Relaxed structures: Ge0.875Sn0.125/Si0.34375Ge0.5625Sn0.09375 on Ge0.9Sn0.1(001)

Each layer is strained to the substrate's lattice, and an alloy is one quasirandom cell.

Bulk Si0.34375Ge0.5625Sn0.09375, strained in its (001) plane (18 Ge, 11 Si and 3 Sn atoms), relaxed in r2SCAN+rVV10:
32
Lattice="8.1162 0 0 0 8.1162 0 0 0 11.1772" pbc="T T T"
Ge 0.037 4.084 0.723
Sn 4.024 4.074 0.666
Ge 4.078 8.084 0.652
Ge 8.097 8.087 0.717
Si 6.076 7.998 2.047
Ge 6.157 4.177 2.129
Ge 2.038 8.084 2.122
Ge 1.964 4.088 2.205
Ge 2.037 2.036 3.533
Sn 6.072 1.986 3.525
Si 2.039 6.08 3.529
Si 6.069 6.133 3.517
Si 4.038 6.105 4.849
Ge 0.01 6.074 4.876
Si 3.952 2.015 4.965
Ge 0.093 2.059 4.997
Si 3.923 8.097 6.196
Ge 4.067 4.078 6.271
Si 8.104 4.084 6.332
Ge 0.129 8.098 6.263
Sn 6.06 0.001 7.629
Si 2.056 8.095 7.65
Ge 2.018 4.078 7.681
Si 6.096 4.062 7.665
Ge 2.051 1.981 9.048
Ge 2.053 6.133 9.042
Ge 6.073 2.126 9.113
Ge 6.075 5.991 9.107
Si 4.055 1.95 10.426
Si 4.041 6.155 10.39
Ge 0.011 2.033 10.505
Ge 0.032 6.081 10.464

A superlattice of the two layers (70 Ge, 16 Si and 10 Sn atoms), relaxed in r2SCAN:
96
Lattice="8.1162 0 0 0 8.1162 0 0 0 34.1268" pbc="T T T"
Ge 4.059 4.092 0.699
Ge 8.112 4.123 0.711
Ge 4.048 8.09 0.739
Ge 0.007 8.057 0.805
Ge 2.022 4.124 2.091
Ge 6.092 4.084 2.135
Ge 2.035 8.058 2.176
Ge 6.081 8.094 2.17
Ge 1.953 2.065 3.422
Ge 6.166 2.037 3.522
Ge 2.051 6.053 3.606
Ge 6.069 6.081 3.61
Ge 0.052 2.053 4.951
Sn 4.011 2.053 4.979
Ge 0.015 6.069 4.978
Ge 4.047 6.057 5.055
Ge 0.103 8.115 6.333
Ge 0.024 4.067 6.419
Ge 4.047 4.116 6.55
Ge 3.943 8.048 6.46
Sn 6.119 0.06 7.846
Ge 6.129 4.026 7.851
Ge 2.001 4.091 7.926
Ge 1.985 8.083 7.92
Ge 1.949 2.034 9.285
Ge 6.183 2.137 9.363
Ge 2.011 6.082 9.407
Sn 6.088 6.011 9.498
Ge 0.028 2.067 10.815
Sn 4.046 2.053 10.836
Ge 0.11 6.062 10.923
Ge 3.938 6.072 10.959
Ge 0.023 0.015 12.216
Ge 0.05 4.054 12.315
Ge 4.009 4.115 12.426
Ge 4.037 8.064 12.378
Ge 1.962 0.018 13.716
Ge 6.123 4.09 13.727
Ge 6.154 8.093 13.672
Ge 1.992 4.052 13.822
Ge 6.198 2.008 15.068
Ge 1.921 1.995 15.168
Ge 1.979 6.131 15.151
Ge 6.137 6.119 15.154
Ge 4.047 6.19 16.478
Sn 4.091 1.911 16.567
Ge 0.011 6.098 16.62
Ge 8.086 2.013 16.653
Ge 8.114 4.084 18.046
Sn 4.063 4.172 18.061
Ge 4.073 7.978 18.134
Ge 8.093 8.08 18.078
Ge 1.945 4.1 19.536
Ge 6.176 4.197 19.533
Si 6.098 7.96 19.455
Ge 2.009 8.059 19.531
Ge 2.033 2.046 20.894
Sn 6.066 1.978 20.893
Si 2.011 6.059 20.926
Si 6.097 6.126 20.945
Si 4.033 6.095 22.23
Si 3.947 2.013 22.337
Ge 0.014 6.061 22.307
Ge 0.089 2.062 22.371
Si 3.919 8.094 23.573
Ge 4.068 4.07 23.655
Si 8.102 4.069 23.734
Ge 0.131 8.107 23.659
Sn 6.053 0 25.023
Si 2.062 8.098 25.037
Ge 2.02 4.069 25.069
Si 6.094 4.054 25.058
Ge 2.057 1.979 26.436
Ge 2.056 6.129 26.425
Ge 6.071 2.129 26.513
Ge 6.074 5.981 26.502
Si 4.049 1.957 27.819
Si 4.035 6.142 27.784
Ge 0.02 2.033 27.897
Ge 0.04 6.075 27.857
Ge 4.078 8.087 29.199
Ge 0.056 4.08 29.305
Sn 4.006 4.067 29.261
Ge 8.101 8.086 29.283
Si 6.066 8.005 30.593
Ge 6.165 4.174 30.686
Ge 2.052 8.085 30.679
Ge 1.958 4.078 30.84
Si 6.063 6.14 32.049
Sn 6.075 1.983 32.086
Si 2.05 6.118 32.117
Ge 2.038 1.989 32.153
Si 4.071 6.106 33.42
Ge 8.098 6.139 33.405
Ge 0.07 1.991 33.597
Si 3.981 2.02 33.559
